Relaxed surfaces of Si2GeO6 (Pnma)

Miller indices refer to the conventional cell with roughly a = 26.2 Å, b = 2.7 Å, c = 4.2 Å. A slab's termination, or an adsorbate's site, needn't be the most stable one. Unless it was free, the lattice is the bulk crystal's, which may come from another functional.

A (100) slab (4 Ge, 24 O and 8 Si atoms), relaxed in r2SCAN with the first 23 atoms held:
36
Lattice="2.7396 0 0 0 4.3112 0 0 0 39.3806" pbc="T T F"
Ge 0.685 4.239 11.968
O 2.055 0.816 12.834
O 0.685 2.91 13.338
Si 2.055 2.046 14.101
O 0.685 1.255 14.949
O 2.055 3.056 15.593
Si 0.685 2.266 16.44
O 2.055 1.401 17.203
O 0.685 3.495 17.707
Ge 2.055 0.072 18.573
O 0.685 0.929 19.458
O 2.055 2.998 19.923
Si 0.685 2.216 20.736
O 2.055 1.383 21.544
O 0.685 3.539 21.97
Si 2.055 0.061 22.778
O 0.685 0.842 23.591
O 2.055 3.084 24.056
Ge 0.685 2.228 24.941
O 2.055 1.34 25.807
O 0.685 3.557 26.31
Si 2.055 0.11 27.074
O 0.685 0.901 27.921
O 2.055 3.704 6.881
Si 0.685 4.153 7.779
O 2.055 0.89 8.53
O 0.685 2.965 9.018
Si 2.055 2.09 9.807
O 0.685 1.315 10.621
O 2.055 3.385 11.087
O 2.055 3.417 28.579
Si 0.685 4.212 29.418
O 2.055 0.82 30.135
O 0.685 3.108 30.755
Ge 2.055 2.013 31.53
O 0.685 1.498 32.535

A (501) slab (16 Ge, 96 O and 32 Si atoms), relaxed in r2SCAN:
144
Lattice="2.7396 0 0 0 33.7318 0 0 0 27.4793" pbc="T T F"
O 0.685 17.493 6.802
O 2.055 3.75 6.919
O 0.685 23.616 7.509
O 2.055 9.691 7.811
Si 2.055 17.44 7.777
O 0.685 33.103 7.771
O 0.685 1.606 7.878
O 0.685 29.618 7.944
Si 2.055 0.509 8.048
Ge 0.685 3.644 8.017
O 2.055 19.296 8.057
O 2.055 15.636 8.177
O 0.685 5.619 8.349
O 2.055 21.631 8.347
Ge 0.685 20.417 8.523
Si 2.055 23.49 8.478
O 0.685 7.774 8.695
Si 2.055 6.656 8.791
Si 0.685 9.62 8.779
O 2.055 25.325 8.831
O 2.055 27.503 8.928
O 0.685 11.454 8.969
Ge 2.055 29.484 9.038
O 0.685 17.346 9.136
O 0.685 13.784 9.175
Si 0.685 26.404 9.164
Si 0.685 15.649 9.306
O 2.055 3.485 9.378
Ge 2.055 12.588 9.382
O 2.055 31.463 9.367
Si 0.685 32.493 9.581
O 2.055 0.016 9.653
O 0.685 23.344 9.779
O 2.055 9.523 10.114
O 0.685 20.262 10.331
O 0.685 29.344 10.41
O 2.055 6.43 10.451
O 2.055 15.489 10.503
O 0.685 26.367 10.851
O 0.685 2.116 11.057
Si 2.055 3.279 11.106
O 2.055 12.385 11.171
O 0.685 32.385 11.313
O 0.685 4.421 11.368
Si 2.055 20.254 11.517
O 2.055 18.471 11.629
O 2.055 21.993 11.614
Ge 0.685 23.252 11.621
Ge 0.685 6.283 11.712
O 0.685 8.194 11.821
O 2.055 24.495 11.796
Si 2.055 9.352 11.851
Si 2.055 26.263 12.045
O 0.685 10.496 12.069
O 2.055 28.059 12.147
Si 0.685 29.226 12.144
Si 0.685 12.272 12.346
O 2.055 30.357 12.312
O 0.685 14.075 12.361
Ge 2.055 15.32 12.378
O 2.055 0.466 12.647
O 0.685 16.531 12.553
O 0.685 20.095 12.636
Ge 2.055 32.262 12.559
Si 0.685 1.61 12.782
Si 0.685 18.286 12.779
O 2.055 2.762 12.858
O 2.055 6.149 12.907
O 0.685 26.166 13.135
O 2.055 12.204 13.447
O 0.685 23.101 13.564
O 2.055 9.156 13.709
O 0.685 32.17 13.77
O 2.055 18.225 13.915
O 0.685 29.122 14.032
O 2.055 15.16 14.344
O 0.685 1.445 14.572
O 0.685 4.832 14.621
Si 2.055 5.984 14.697
Si 2.055 23.039 14.7
O 0.685 7.128 14.833
O 2.055 21.231 14.844
Ge 0.685 9.064 14.92
O 2.055 24.794 14.926
Ge 0.685 26.006 15.101
O 2.055 27.251 15.119
Si 2.055 29.053 15.133
O 0.685 10.969 15.167
Si 2.055 12.099 15.336
O 0.685 13.266 15.332
Si 0.685 15.063 15.434
O 2.055 30.83 15.411
Si 0.685 31.974 15.628
O 0.685 16.831 15.683
O 2.055 33.132 15.658
Ge 2.055 1.311 15.768
Ge 2.055 18.074 15.858
O 0.685 19.332 15.865
O 0.685 22.855 15.851
Si 0.685 21.071 15.962
O 2.055 3.173 16.112
O 2.055 8.941 16.166
O 0.685 28.94 16.308
Si 0.685 4.315 16.373
O 2.055 5.478 16.423
O 2.055 14.959 16.628
O 0.685 1.164 17.028
O 0.685 25.836 16.977
O 2.055 11.981 17.069
O 2.055 21.063 17.149
O 0.685 31.803 17.366
O 2.055 17.982 17.7
O 0.685 7.578 17.827
Si 2.055 8.833 17.898
O 0.685 4.109 18.101
O 0.685 9.863 18.112
Ge 0.685 28.738 18.097
Si 2.055 25.676 18.173
Si 2.055 14.922 18.315
O 2.055 23.98 18.343
O 2.055 27.542 18.304
Ge 0.685 11.841 18.441
O 2.055 29.872 18.511
O 0.685 13.823 18.551
O 0.685 16.001 18.648
Si 0.685 0.938 18.688
Si 2.055 31.706 18.7
O 2.055 33.551 18.784
Si 0.685 17.836 19.002
Ge 2.055 20.908 18.957
O 2.055 1.975 19.131
O 0.685 19.695 19.132
O 0.685 25.69 19.303
Si 0.685 7.085 19.431
O 0.685 22.029 19.422
Ge 2.055 3.95 19.462
O 2.055 11.707 19.535
O 2.055 5.987 19.601
O 2.055 8.223 19.708
Si 0.685 23.886 19.702
O 0.685 31.634 19.668
O 2.055 17.709 19.97
O 0.685 3.844 20.561
O 2.055 23.833 20.677

A (301) slab (12 Ge, 72 O and 24 Si atoms), relaxed in r2SCAN:
108
Lattice="2.7396 0 0 0 28.9905 0 0 0 27.2754" pbc="T T F"
O 0.685 22.263 6.723
O 2.055 26.377 7.095
Si 2.055 23.121 7.31
O 0.685 24.303 7.595
Si 0.685 26.061 8.003
O 0.685 5.328 8.119
O 0.685 14.36 8.327
O 0.685 27.86 8.619
O 0.685 18.204 8.831
O 2.055 3.171 8.956
Si 2.055 5.006 9.046
O 2.055 22.531 8.963
Si 2.055 19.237 9.349
O 2.055 25.728 9.323
Ge 2.055 28.882 9.268
O 0.685 1.102 9.382
Ge 2.055 14.357 9.452
O 0.685 20.353 9.464
O 2.055 6.762 9.79
O 2.055 16.229 9.991
Si 0.685 2.876 10.058
Ge 0.685 22.293 10.157
O 0.685 4.571 10.328
O 0.685 11.117 10.364
Ge 0.685 7.757 10.478
Si 0.685 17.2 10.505
O 2.055 8.983 10.594
O 0.685 13.981 10.697
O 0.685 24.055 10.69
O 2.055 18.39 10.806
Si 2.055 25.212 10.95
O 2.055 28.284 10.984
O 2.055 2.407 11.155
Si 2.055 10.72 11.286
O 2.055 21.779 11.287
O 0.685 26.23 11.443
O 2.055 12.384 12.108
O 0.685 16.731 12.145
Si 0.685 27.94 12.091
O 0.685 7.222 12.212
Si 0.685 13.428 12.393
O 0.685 10.217 12.471
O 0.685 0.634 12.6
O 2.055 14.565 12.737
O 0.685 20.135 12.686
O 2.055 24.523 12.741
O 2.055 5.141 12.917
Ge 2.055 1.829 13.004
Si 2.055 21.267 13.009
O 2.055 27.549 13.131
O 0.685 3.033 13.326
Si 2.055 6.889 13.343
Ge 2.055 16.306 13.376
O 0.685 22.331 13.4
Si 0.685 4.651 13.932
O 2.055 8.507 13.949
O 2.055 18.199 13.876
Ge 0.685 24.225 13.9
O 0.685 12.982 14.144
Ge 0.685 9.712 14.272
Si 0.685 19.263 14.266
O 0.685 6.4 14.358
O 0.685 16.008 14.534
O 0.685 25.966 14.539
O 2.055 20.396 14.589
O 2.055 10.906 14.676
O 2.055 1.324 14.804
Si 2.055 27.102 14.882
O 2.055 4.318 15.063
O 2.055 23.8 15.13
Si 2.055 12.591 15.185
O 0.685 28.147 15.167
O 2.055 14.3 15.833
Si 0.685 0.82 15.989
O 0.685 18.751 15.988
O 0.685 9.134 16.121
O 0.685 12.247 16.292
Si 0.685 15.318 16.326
O 0.685 22.141 16.469
O 2.055 16.476 16.585
O 2.055 26.55 16.578
O 0.685 2.557 16.681
Ge 2.055 3.784 16.798
Si 2.055 23.331 16.77
O 2.055 0.423 16.911
O 2.055 6.969 16.947
Ge 2.055 18.237 17.118
Si 2.055 8.664 17.217
O 0.685 24.302 17.284
O 0.685 4.779 17.485
O 2.055 20.178 17.811
Ge 0.685 26.173 17.823
O 2.055 10.438 17.893
Si 0.685 21.293 17.927
Ge 0.685 11.649 18.007
O 0.685 14.803 17.953
Si 0.685 6.534 18.23
O 0.685 8.369 18.32
O 0.685 18 18.313
O 2.055 22.327 18.445
O 2.055 12.67 18.657
O 2.055 26.171 18.948
O 2.055 6.212 19.156
Si 2.055 14.47 19.272
O 2.055 16.228 19.681
Si 0.685 17.41 19.965
O 0.685 14.154 20.18
O 2.055 18.268 20.552

A (100) slab (4 Ge, 24 O and 8 Si atoms), relaxed in r2SCAN:
36
Lattice="2.7396 0 0 0 4.3112 0 0 0 39.2016" pbc="T T F"
O 2.055 3.63 6.915
Si 0.685 4.112 7.803
O 2.055 0.844 8.527
O 0.685 2.998 9.101
Ge 2.055 2.065 9.941
O 0.685 1.214 10.825
O 2.055 3.453 11.292
Si 0.685 4.235 12.104
O 2.055 0.758 12.912
O 0.685 2.913 13.338
Si 2.055 2.081 14.146
O 0.685 1.3 14.961
O 2.055 3.372 15.42
Ge 0.685 4.223 16.306
O 2.055 0.796 17.173
O 0.685 2.893 17.666
Si 2.055 2.033 18.433
O 0.685 1.252 19.287
O 2.055 3.059 19.914
Si 0.685 2.278 20.768
O 2.055 1.418 21.536
O 0.685 3.515 22.028
Ge 2.055 0.088 22.895
O 0.685 0.939 23.781
O 2.055 3.012 24.241
Si 0.685 2.23 25.055
O 2.055 1.399 25.864
O 0.685 3.553 26.29
Si 2.055 0.076 27.098
O 0.685 0.859 27.91
O 2.055 3.097 28.377
Ge 0.685 2.246 29.26
O 2.055 1.314 30.1
O 0.685 3.468 30.675
Si 2.055 0.199 31.398
O 0.685 0.681 32.286

A (100) slab (8 Ge, 48 O and 16 Si atoms), relaxed in r2SCAN with the first 38 atoms held:
72
Lattice="2.7396 0 0 0 4.3112 0 0 0 65.3262" pbc="T T F"
O 0.685 0.929 19.458
O 2.055 2.998 19.923
Si 0.685 2.216 20.736
O 2.055 1.383 21.544
O 0.685 3.539 21.97
Si 2.055 0.061 22.778
O 0.685 0.842 23.591
O 2.055 3.084 24.056
Ge 0.685 2.228 24.941
O 2.055 1.34 25.807
O 0.685 3.557 26.31
Si 2.055 0.11 27.074
O 0.685 0.901 27.921
O 2.055 3.411 28.565
Si 0.685 4.201 29.413
O 2.055 0.754 30.176
O 0.685 2.971 30.68
Ge 2.055 2.083 31.546
O 0.685 1.227 32.431
O 2.055 3.469 32.896
Si 0.685 4.251 33.708
O 2.055 0.772 34.517
O 0.685 2.928 34.943
Si 2.055 2.095 35.751
O 0.685 1.313 36.564
O 2.055 3.383 37.029
Ge 0.685 4.239 37.914
O 2.055 0.816 38.78
O 0.685 2.91 39.283
Si 2.055 2.046 40.047
O 0.685 1.255 40.894
O 2.055 3.056 41.538
Si 0.685 2.266 42.386
O 2.055 1.401 43.149
O 0.685 3.495 43.653
Ge 2.055 0.072 44.518
O 0.685 0.929 45.403
O 2.055 2.998 45.868
O 2.055 3.683 6.896
Si 0.685 4.131 7.794
O 2.055 0.869 8.545
O 0.685 2.943 9.033
Si 2.055 2.069 9.822
O 0.685 1.295 10.636
O 2.055 3.364 11.1
Ge 0.685 4.217 11.984
O 2.055 0.792 12.85
O 0.685 2.889 13.346
Si 2.055 2.027 14.111
O 0.685 1.243 14.963
O 2.055 3.048 15.596
Si 0.685 2.264 16.447
O 2.055 1.402 17.213
O 0.685 3.499 17.709
Ge 2.055 0.074 18.575
Si 0.685 2.216 46.681
O 2.055 1.382 47.489
O 0.685 3.538 47.917
Si 2.055 0.061 48.724
O 0.685 0.844 49.536
O 2.055 3.085 50.004
Ge 0.685 2.228 50.885
O 2.055 1.336 51.743
O 0.685 3.549 52.259
Si 2.055 0.111 53.015
O 0.685 0.908 53.851
O 2.055 3.432 54.527
Si 0.685 4.233 55.358
O 2.055 0.847 56.07
O 0.685 3.135 56.702
Ge 2.055 2.035 57.47
O 0.685 1.517 58.473

A (100) slab (8 Ge, 48 O and 16 Si atoms), relaxed in r2SCAN with the first 38 atoms held:
72
Lattice="2.7396 0 0 0 4.3112 0 0 0 65.1472" pbc="T T F"
O 0.685 1.255 19.279
O 2.055 3.056 19.923
Si 0.685 2.266 20.77
O 2.055 1.401 21.534
O 0.685 3.495 22.037
Ge 2.055 0.072 22.903
O 0.685 0.929 23.788
O 2.055 2.998 24.253
Si 0.685 2.216 25.066
O 2.055 1.383 25.874
O 0.685 3.539 26.3
Si 2.055 0.061 27.109
O 0.685 0.842 27.921
O 2.055 3.084 28.386
Ge 0.685 2.228 29.271
O 2.055 1.34 30.137
O 0.685 3.557 30.641
Si 2.055 0.11 31.404
O 0.685 0.901 32.252
O 2.055 3.411 32.896
Si 0.685 4.201 33.743
O 2.055 0.754 34.506
O 0.685 2.971 35.01
Ge 2.055 2.083 35.876
O 0.685 1.227 36.761
O 2.055 3.469 37.226
Si 0.685 4.251 38.039
O 2.055 0.772 38.847
O 0.685 2.928 39.273
Si 2.055 2.095 40.081
O 0.685 1.313 40.894
O 2.055 3.383 41.359
Ge 0.685 4.239 42.244
O 2.055 0.816 43.11
O 0.685 2.91 43.613
Si 2.055 2.046 44.377
O 0.685 1.255 45.224
O 2.055 3.056 45.868
O 2.055 3.643 6.912
Si 0.685 4.124 7.801
O 2.055 0.857 8.524
O 0.685 3.011 9.098
Ge 2.055 2.077 9.938
O 0.685 1.226 10.821
O 2.055 3.464 11.289
Si 0.685 4.247 12.101
O 2.055 0.77 12.908
O 0.685 2.925 13.336
Si 2.055 2.092 14.144
O 0.685 1.31 14.957
O 2.055 3.381 15.42
Ge 0.685 4.235 16.304
O 2.055 0.811 17.167
O 0.685 2.908 17.668
Si 2.055 2.043 18.432
Si 0.685 2.268 46.715
O 2.055 1.403 47.479
O 0.685 3.5 47.98
Ge 2.055 0.076 48.844
O 0.685 0.93 49.727
O 2.055 3.001 50.19
Si 0.685 2.219 51.004
O 2.055 1.386 51.812
O 0.685 3.541 52.239
Si 2.055 0.064 53.047
O 0.685 0.847 53.858
O 2.055 3.085 54.326
Ge 0.685 2.234 55.209
O 2.055 1.301 56.049
O 0.685 3.454 56.623
Si 2.055 0.187 57.347
O 0.685 0.668 58.235
